Relaxed crystal structures

Co(NO3)2·2H2O (P21/c), relaxed in r2SCAN+U+rVV10:
{"group": "P2_1/c", "cell": {"a": 5.59, "b": 8.491, "c": 7.953, "beta": 132.28}, "sites": [["Co", "2a", 0, 0, 0], ["N", "4e", 0.0843, 0.1999, 0.3475], ["H", "4e", 0.3705, -0.0128, 0.7788], ["H", "4e", 0.4648, 0.6112, 0.1677], ["O", "4e", 0.0418, 0.5728, 0.267], ["O", "4e", 0.0493, 0.7387, 0.5894], ["O", "4e", 0.3232, 0.242, 0.8939], ["O", "4e", 0.4909, 0.0119, 0.2552]]}

BaCo(PO4)F (P212121), relaxed in r2SCAN+U+rVV10:
{"group": "P2_12_12_1", "cell": {"a": 4.779, "b": 9.023, "c": 9.641}, "sites": [["Ba", "4a", 0.0171, 0.2388, 0.3092], ["Co", "4a", 0.0232, 0.4509, 0.9114], ["P", "4a", 0.0396, 0.0765, 0.9063], ["O", "4a", 0.0433, 0.7367, 0.6277], ["O", "4a", 0.0437, 0.5359, 0.4428], ["O", "4a", 0.0972, 0.4728, 0.7], ["O", "4a", 0.1385, 0.9412, 0.3945], ["F", "4a", 0.0181, 0.1728, 0.5762]]}

Ba2CoGe2O7 (P-421m), relaxed in r2SCAN+U+rVV10:
{"group": "P-42_1m", "cell": {"a": 8.365, "c": 5.535}, "sites": [["Ba", "4e", 0.1648, 0.6648, 0.4927], ["Co", "2a", 0, 0, 0], ["Ge", "4e", 0.3588, 0.8588, 0.0397], ["O", "2c", 0, 0.5, 0.8415], ["O", "4e", 0.3612, 0.8612, 0.7284], ["O", "8f", 0.0792, 0.1839, 0.8104]]}

Co2Te3O8 (C2/c), relaxed in r2SCAN+U+rVV10:
{"group": "C2/c", "cell": {"a": 12.656, "b": 5.175, "c": 11.536, "beta": 98.86}, "sites": [["Co", "8f", 0.2292, 0.2006, 0.3519], ["Te", "4e", 0, 0.841, 0.25], ["Te", "8f", 0.1341, 0.1968, 0.054], ["O", "8f", 0.0795, 0.0691, 0.3567], ["O", "8f", 0.1134, 0.1234, 0.638], ["O", "8f", 0.1961, 0.3702, 0.1915], ["O", "8f", 0.2383, 0.4885, 0.9715]]}

CoAl3O6 (R3), relaxed in r2SCAN+U+rVV10:
{"group": "R3", "cell": {"a": 4.757, "c": 12.971}, "sites": [["Co", "3a", 0, 0, 0], ["Al", "3a", 0, 0, 0.1991], ["Al", "3a", 0, 0, 0.4934], ["Al", "3a", 0, 0, 0.6949], ["O", "9b", 0.0267, 0.6692, 0.7626], ["O", "9b", 0.0313, 0.3612, 0.2617]]}
